Relaxed structures from a DFT study of the ligand transfer F* + HCl → Cl* + HF, which hands Cl to a top Al atom (originally bonded to 6 F) on α-AlF3(01-12) at its sixfold site

They can include metastable forms and reference structures, such as a clean host or a free molecule. Learned potentials proposed many of the starting structures, and made any amorphous part.

A slab (48 Al and 144 F atoms), relaxed in r2SCAN+rVV10 with the first 56 atoms held:
192
Lattice="13.872 0 0 0.5614 13.8607 0 0 0 25" pbc="T T F"
F 6.68 0.451 6
F 13.616 0.451 6.001
F 3.353 3.916 6
F 10.285 3.914 6.001
F 6.958 7.379 6.001
F 13.898 7.383 6
F 3.633 10.847 6
F 10.57 10.849 6.001
F 1.965 0.369 7.363
F 8.901 0.369 7.363
F 3.991 1.794 7.396
F 10.927 1.794 7.397
F 5.574 3.834 7.363
F 12.509 3.834 7.362
F 0.663 5.26 7.395
F 7.6 5.259 7.396
F 2.246 7.3 7.363
F 9.181 7.299 7.362
F 4.272 8.725 7.396
F 11.207 8.725 7.395
F 5.854 10.765 7.363
F 12.791 10.765 7.363
F 0.944 12.19 7.396
F 7.88 12.19 7.396
Al 0.153 0.141 7.579
Al 7.089 0.141 7.579
Al 3.762 3.606 7.579
Al 10.697 3.606 7.58
Al 0.434 7.072 7.579
Al 7.37 7.071 7.579
Al 4.042 10.536 7.579
Al 10.978 10.537 7.579
Al 3.605 0.18 7.966
Al 10.541 0.18 7.967
Al 0.277 3.646 7.966
Al 7.214 3.645 7.967
Al 3.886 7.111 7.966
Al 10.822 7.111 7.965
Al 0.559 10.576 7.966
Al 7.494 10.576 7.966
F 6.93 1.913 8.076
F 13.866 1.913 8.076
F 2.002 3.298 8.083
F 8.938 3.297 8.086
F 3.603 5.378 8.076
F 10.539 5.378 8.075
F 5.611 6.763 8.085
F 12.546 6.763 8.082
F 7.211 8.843 8.075
F 14.147 8.843 8.077
F 2.283 10.227 8.084
F 9.219 10.228 8.083
F 3.883 12.308 8.076
F 10.819 12.308 8.077
F 5.891 13.693 8.084
F 12.827 13.693 8.084
F 4.139 3.339 9.424
F 11.076 3.34 9.424
F 0.812 6.804 9.424
F 7.748 6.805 9.424
F 4.421 10.27 9.424
F 11.356 10.269 9.424
F 1.093 13.735 9.424
F 8.029 13.735 9.424
F 3.295 0.603 9.616
F 10.23 0.602 9.616
F 6.902 4.067 9.616
F 13.839 4.068 9.616
F 3.575 7.533 9.616
F 10.512 7.533 9.615
F 7.184 10.998 9.616
F 14.119 10.998 9.616
F 5.459 0.597 10.881
F 12.394 0.596 10.88
F 0.669 2.015 10.883
F 7.605 2.014 10.884
F 2.131 4.062 10.88
F 9.067 4.061 10.88
F 4.277 5.479 10.884
F 11.213 5.48 10.883
F 5.739 7.526 10.88
F 12.675 7.527 10.88
F 0.949 8.945 10.883
F 7.886 8.945 10.883
F 2.411 10.991 10.88
F 9.348 10.992 10.88
F 4.558 12.41 10.883
F 11.494 12.41 10.884
Al 0.274 0.275 11.142
Al 7.21 0.275 11.142
Al 3.882 3.74 11.142
Al 10.819 3.74 11.142
Al 0.555 7.205 11.142
Al 7.491 7.205 11.142
Al 4.163 10.671 11.142
Al 11.099 10.671 11.142
Al 3.745 0.278 11.353
Al 10.681 0.278 11.353
Al 0.418 3.744 11.353
Al 7.353 3.743 11.353
Al 4.026 7.208 11.353
Al 10.962 7.209 11.353
Al 0.698 10.674 11.353
Al 7.634 10.674 11.353
F 3.495 2.042 11.615
F 10.432 2.041 11.615
F 5.6 3.419 11.612
F 12.536 3.419 11.611
F 7.104 5.506 11.614
F 14.039 5.507 11.615
F 2.272 6.884 11.611
F 9.208 6.884 11.611
F 3.776 8.972 11.614
F 10.712 8.972 11.615
F 5.881 10.35 11.611
F 12.816 10.35 11.611
F 7.384 12.437 11.615
F 14.321 12.437 11.614
F 2.553 13.815 11.611
F 9.489 13.815 11.612
F 6.905 0.738 12.88
F 13.84 0.739 12.878
F 3.578 4.203 12.88
F 10.512 4.204 12.878
F 7.185 7.669 12.878
F 14.122 7.669 12.879
F 3.857 11.134 12.878
F 10.794 11.134 12.88
F 4.136 0.006 13.071
F 11.07 0.004 13.071
F 0.808 3.471 13.071
F 7.742 3.47 13.071
F 4.414 6.935 13.071
F 11.353 6.936 13.071
F 1.087 10.4 13.071
F 8.025 10.402 13.071
F 2.12 0.626 14.417
F 9.056 0.626 14.422
F 4.264 2.14 14.415
F 11.202 2.139 14.407
F 5.729 4.091 14.422
F 12.665 4.091 14.417
F 0.936 5.605 14.413
F 7.875 5.604 14.409
F 2.401 7.556 14.423
F 9.337 7.556 14.417
F 4.547 9.069 14.409
F 11.481 9.07 14.414
F 6.01 11.021 14.416
F 12.945 11.021 14.422
F 1.219 12.534 14.408
F 8.153 12.535 14.416
Al 0.378 0.411 14.527
Al 7.313 0.412 14.53
Al 3.985 3.877 14.53
Al 10.922 3.875 14.527
Al 0.658 7.342 14.53
Al 7.595 7.34 14.527
Al 4.267 10.806 14.527
Al 11.202 10.807 14.53
Al 3.883 0.393 14.916
Al 10.822 0.394 14.915
Al 0.556 3.858 14.916
Al 7.494 3.859 14.916
Al 4.167 7.325 14.916
Al 11.1 7.323 14.916
Al 0.839 10.79 14.916
Al 7.772 10.788 14.916
F 5.684 0.091 15.1
F 12.622 0.089 15.096
F 0.253 2.057 15.129
F 7.19 2.058 15.133
F 2.357 3.556 15.099
F 9.294 3.553 15.097
F 3.862 5.524 15.133
F 10.798 5.522 15.129
F 5.967 7.019 15.096
F 12.901 7.021 15.099
F 0.534 8.989 15.133
F 7.47 8.987 15.128
F 2.639 10.484 15.096
F 9.573 10.486 15.1
F 4.143 12.452 15.129
F 11.078 12.454 15.133
F 3.588 0.81 16.496
F 10.534 0.82 16.494
F 0.261 4.277 16.495
F 7.207 4.284 16.495
F 10.805 7.741 16.495
F 3.88 7.75 16.495
F 0.551 11.216 16.494
F 7.476 11.205 16.495

A slab (48 Al, 1 Cl, 144 F and 1 H atoms), relaxed in r2SCAN+rVV10 with the first 56 atoms held:
194
Lattice="13.872 0 0 0.5614 13.8607 0 0 0 25" pbc="T T F"
F 6.68 0.451 6
F 13.616 0.451 6.001
F 3.353 3.916 6
F 10.285 3.914 6.001
F 6.958 7.379 6.001
F 13.898 7.383 6
F 3.633 10.847 6
F 10.57 10.849 6.001
F 1.965 0.369 7.363
F 8.901 0.369 7.363
F 3.991 1.794 7.396
F 10.927 1.794 7.397
F 5.574 3.834 7.363
F 12.509 3.834 7.362
F 0.663 5.26 7.395
F 7.6 5.259 7.396
F 2.246 7.3 7.363
F 9.181 7.299 7.362
F 4.272 8.725 7.396
F 11.207 8.725 7.395
F 5.854 10.765 7.363
F 12.791 10.765 7.363
F 0.944 12.19 7.396
F 7.88 12.19 7.396
Al 0.153 0.141 7.579
Al 7.089 0.141 7.579
Al 3.762 3.606 7.579
Al 10.697 3.606 7.58
Al 0.434 7.072 7.579
Al 7.37 7.071 7.579
Al 4.042 10.536 7.579
Al 10.978 10.537 7.579
Al 3.605 0.18 7.966
Al 10.541 0.18 7.967
Al 0.277 3.646 7.966
Al 7.214 3.645 7.967
Al 3.886 7.111 7.966
Al 10.822 7.111 7.965
Al 0.559 10.576 7.966
Al 7.494 10.576 7.966
F 6.93 1.913 8.076
F 13.866 1.913 8.076
F 2.002 3.298 8.083
F 8.938 3.297 8.086
F 3.603 5.378 8.076
F 10.539 5.378 8.075
F 5.611 6.763 8.085
F 12.546 6.763 8.082
F 7.211 8.843 8.075
F 14.147 8.843 8.077
F 2.283 10.227 8.084
F 9.219 10.228 8.083
F 3.883 12.308 8.076
F 10.819 12.308 8.077
F 5.891 13.693 8.084
F 12.827 13.693 8.084
F 4.142 3.338 9.419
F 0.813 6.805 9.422
F 7.747 6.807 9.424
F 4.421 10.271 9.423
F 11.355 10.265 9.42
F 1.095 13.73 9.421
F 8.03 13.732 9.422
F 11.057 3.355 9.459
F 3.293 0.603 9.616
F 10.222 0.606 9.611
F 6.92 4.073 9.617
F 13.843 4.069 9.614
F 3.573 7.537 9.614
F 10.511 7.521 9.618
F 7.181 11.001 9.615
F 14.116 11.002 9.615
F 5.46 0.599 10.88
F 12.394 0.587 10.874
F 0.681 2.009 10.872
F 7.607 2.014 10.878
F 2.135 4.065 10.869
F 9.075 4.062 10.947
F 4.277 5.484 10.878
F 11.212 5.474 10.934
F 5.736 7.533 10.878
F 12.673 7.526 10.872
F 0.947 8.948 10.879
F 7.882 8.949 10.881
F 2.41 10.995 10.877
F 9.345 10.994 10.88
F 4.557 12.412 10.882
F 11.491 12.405 10.863
Al 0.276 0.276 11.136
Al 7.211 0.277 11.136
Al 3.882 3.743 11.135
Al 0.551 7.205 11.139
Al 7.487 7.208 11.142
Al 4.161 10.673 11.139
Al 11.097 10.668 11.136
Al 10.828 3.734 11.217
Al 3.745 0.281 11.35
Al 10.679 0.271 11.331
Al 0.424 3.741 11.348
Al 0.697 10.675 11.349
Al 7.353 3.747 11.354
Al 4.023 7.212 11.351
Al 10.96 7.206 11.357
Al 7.631 10.675 11.35
F 3.493 2.043 11.612
F 10.435 2.016 11.632
F 5.596 3.418 11.594
F 12.558 3.394 11.609
F 7.094 5.512 11.614
F 14.043 5.505 11.614
F 2.27 6.889 11.611
F 9.203 6.893 11.616
F 3.773 8.976 11.614
F 10.708 8.976 11.608
F 5.878 10.354 11.613
F 12.814 10.354 11.612
F 7.382 12.439 11.613
F 14.321 12.439 11.615
F 2.553 13.814 11.615
F 9.489 13.806 11.61
F 6.919 0.741 12.877
F 13.83 0.744 12.875
F 3.585 4.208 12.871
F 7.175 7.679 12.878
F 14.117 7.683 12.871
F 3.855 11.138 12.877
F 10.793 11.144 12.876
F 10.59 4.136 12.971
F 4.142 0.007 13.067
F 0.841 3.455 13.057
F 7.692 3.465 13.068
F 4.411 6.943 13.07
F 11.36 6.969 13.069
F 1.088 10.409 13.069
F 8.018 10.4 13.07
F 11.625 13.804 13.052
F 2.127 0.645 14.397
F 4.282 2.141 14.408
F 11.199 2.067 14.368
F 5.723 4.109 14.438
F 12.709 4.093 14.387
F 0.958 5.616 14.363
F 7.866 5.616 14.417
F 2.399 7.579 14.423
F 9.33 7.588 14.411
F 4.544 9.077 14.414
F 11.497 9.079 14.411
F 6.005 11.03 14.431
F 12.945 11.045 14.409
F 1.228 12.548 14.41
F 8.153 12.535 14.392
Al 0.389 0.425 14.518
Al 7.3 0.407 14.527
F 9.06 0.606 14.492
Al 3.987 3.881 14.522
Al 0.657 7.346 14.519
Al 7.592 7.35 14.525
Al 4.261 10.812 14.526
Al 11.206 10.804 14.521
Al 10.972 3.837 14.714
Al 10.841 0.362 14.841
Al 3.884 0.4 14.905
Al 0.57 3.876 14.892
Al 7.489 3.861 14.903
Al 4.161 7.329 14.914
Al 11.098 7.326 14.904
Al 0.837 10.796 14.908
Al 7.772 10.791 14.91
F 9.247 3.515 15.015
F 5.678 0.072 15.099
F 12.627 0.081 15.097
F 7.167 2.045 15.131
F 0.256 2.061 15.144
F 2.367 3.541 15.081
F 3.847 5.53 15.124
F 10.772 5.562 15.088
F 5.961 7.03 15.097
F 12.909 7.017 15.099
F 0.523 8.999 15.124
F 7.461 8.998 15.138
F 2.634 10.491 15.1
F 9.578 10.494 15.091
F 4.13 12.461 15.123
F 11.085 12.456 15.156
F 3.583 0.816 16.486
F 10.593 0.788 16.504
F 0.356 4.343 16.474
F 7.221 4.257 16.497
F 3.874 7.748 16.497
F 10.816 7.765 16.484
F 0.537 11.229 16.485
F 7.506 11.235 16.49
H 10.938 2.053 16.869
Cl 11.361 3.378 17.007

A slab (48 Al, 1 Cl and 143 F atoms), relaxed in r2SCAN+rVV10 with the first 56 atoms held:
192
Lattice="13.872 0 0 0.5614 13.8607 0 0 0 25" pbc="T T F"
F 6.68 0.451 6
F 13.616 0.451 6.001
F 3.353 3.916 6
F 10.285 3.914 6.001
F 6.958 7.379 6.001
F 13.898 7.383 6
F 3.633 10.847 6
F 10.57 10.849 6.001
F 1.965 0.369 7.363
F 8.901 0.369 7.363
F 3.991 1.794 7.396
F 10.927 1.794 7.397
F 5.574 3.834 7.363
F 12.509 3.834 7.362
F 0.663 5.26 7.395
F 7.6 5.259 7.396
F 2.246 7.3 7.363
F 9.181 7.299 7.362
F 4.272 8.725 7.396
F 11.207 8.725 7.395
F 5.854 10.765 7.363
F 12.791 10.765 7.363
F 0.944 12.19 7.396
F 7.88 12.19 7.396
Al 0.153 0.141 7.579
Al 7.089 0.141 7.579
Al 3.762 3.606 7.579
Al 10.697 3.606 7.58
Al 0.434 7.072 7.579
Al 7.37 7.071 7.579
Al 4.042 10.536 7.579
Al 10.978 10.537 7.579
Al 3.605 0.18 7.966
Al 10.541 0.18 7.967
Al 0.277 3.646 7.966
Al 7.214 3.645 7.967
Al 3.886 7.111 7.966
Al 10.822 7.111 7.965
Al 0.559 10.576 7.966
Al 7.494 10.576 7.966
F 6.93 1.913 8.076
F 13.866 1.913 8.076
F 2.002 3.298 8.083
F 8.938 3.297 8.086
F 3.603 5.378 8.076
F 10.539 5.378 8.075
F 5.611 6.763 8.085
F 12.546 6.763 8.082
F 7.211 8.843 8.075
F 14.147 8.843 8.077
F 2.283 10.227 8.084
F 9.219 10.228 8.083
F 3.883 12.308 8.076
F 10.819 12.308 8.077
F 5.891 13.693 8.084
F 12.827 13.693 8.084
F 4.139 3.339 9.424
F 11.076 3.34 9.424
F 0.812 6.805 9.424
F 7.748 6.805 9.424
F 4.42 10.27 9.425
F 11.357 10.269 9.423
F 1.094 13.734 9.423
F 8.028 13.735 9.424
F 3.294 0.602 9.616
F 10.23 0.603 9.616
F 6.903 4.067 9.617
F 13.84 4.067 9.616
F 3.575 7.533 9.616
F 10.511 7.533 9.615
F 7.184 10.997 9.616
F 14.12 10.998 9.617
F 5.458 0.596 10.88
F 12.395 0.597 10.877
F 0.67 2.015 10.884
F 7.604 2.014 10.885
F 2.13 4.061 10.882
F 9.067 4.061 10.883
F 4.277 5.48 10.883
F 11.213 5.48 10.881
F 5.739 7.527 10.879
F 12.675 7.527 10.88
F 0.949 8.945 10.886
F 7.886 8.945 10.885
F 2.411 10.991 10.883
F 9.348 10.992 10.88
F 4.558 12.409 10.883
F 11.494 12.409 10.88
Al 0.274 0.275 11.14
Al 7.21 0.275 11.143
Al 3.882 3.74 11.142
Al 10.819 3.741 11.143
Al 0.555 7.205 11.142
Al 7.491 7.206 11.142
Al 4.164 10.67 11.143
Al 11.099 10.671 11.14
Al 3.745 0.278 11.352
Al 10.682 0.278 11.351
Al 0.417 3.743 11.354
Al 7.353 3.743 11.353
Al 4.026 7.208 11.353
Al 10.962 7.208 11.352
Al 0.698 10.674 11.354
Al 7.635 10.674 11.354
F 3.495 2.041 11.615
F 10.431 2.041 11.613
F 5.599 3.419 11.611
F 12.536 3.419 11.611
F 7.103 5.507 11.615
F 14.04 5.506 11.615
F 2.272 6.884 11.611
F 9.208 6.884 11.611
F 3.777 8.972 11.615
F 10.712 8.972 11.614
F 5.881 10.349 11.613
F 12.816 10.35 11.612
F 7.385 12.437 11.616
F 14.32 12.438 11.615
F 2.553 13.814 11.61
F 9.489 13.814 11.61
F 6.902 0.736 12.88
F 13.842 0.74 12.878
F 3.578 4.204 12.878
F 10.519 4.208 12.879
F 7.184 7.67 12.878
F 14.121 7.668 12.879
F 3.859 11.133 12.88
F 10.794 11.134 12.878
F 4.135 0.003 13.07
F 0.804 3.47 13.074
F 7.74 3.469 13.071
F 4.417 6.936 13.071
F 11.352 6.935 13.069
F 1.083 10.403 13.074
F 8.027 10.405 13.073
F 11.638 13.859 13.065
F 2.121 0.624 14.416
F 9.062 0.629 14.381
F 4.265 2.138 14.406
F 11.197 2.134 14.374
F 5.729 4.087 14.423
F 12.664 4.083 14.435
F 0.935 5.603 14.415
F 7.87 5.604 14.408
F 2.401 7.555 14.416
F 9.336 7.555 14.416
F 4.547 9.07 14.416
F 11.479 9.069 14.405
F 6.011 11.023 14.418
F 12.943 11.021 14.433
F 1.214 12.535 14.417
F 8.16 12.538 14.426
Al 0.378 0.411 14.527
Al 7.316 0.413 14.531
Al 3.986 3.874 14.528
Al 10.922 3.876 14.531
Al 0.658 7.34 14.53
Al 7.593 7.341 14.528
Al 4.268 10.807 14.53
Al 11.201 10.806 14.527
Al 3.886 0.394 14.914
Al 10.814 0.403 14.91
Al 0.559 3.857 14.922
Al 7.494 3.859 14.916
Al 4.165 7.323 14.916
Al 11.1 7.324 14.913
Al 0.839 10.788 14.921
Al 7.774 10.789 14.919
F 5.686 0.092 15.098
F 12.613 0.091 15.086
F 0.254 2.054 15.136
F 7.198 2.056 15.135
F 2.359 3.552 15.097
F 9.292 3.559 15.087
F 3.862 5.521 15.129
F 10.799 5.524 15.13
F 5.965 7.021 15.1
F 12.901 7.022 15.098
F 0.536 8.987 15.133
F 7.472 8.988 15.13
F 2.639 10.487 15.097
F 9.576 10.488 15.105
F 4.144 12.453 15.133
F 11.073 12.463 15.118
F 3.594 0.818 16.493
F 0.277 4.279 16.502
F 7.205 4.282 16.495
F 3.869 7.742 16.495
F 10.807 7.751 16.49
F 0.552 11.208 16.501
F 7.477 11.205 16.499
Cl 10.418 0.955 16.939
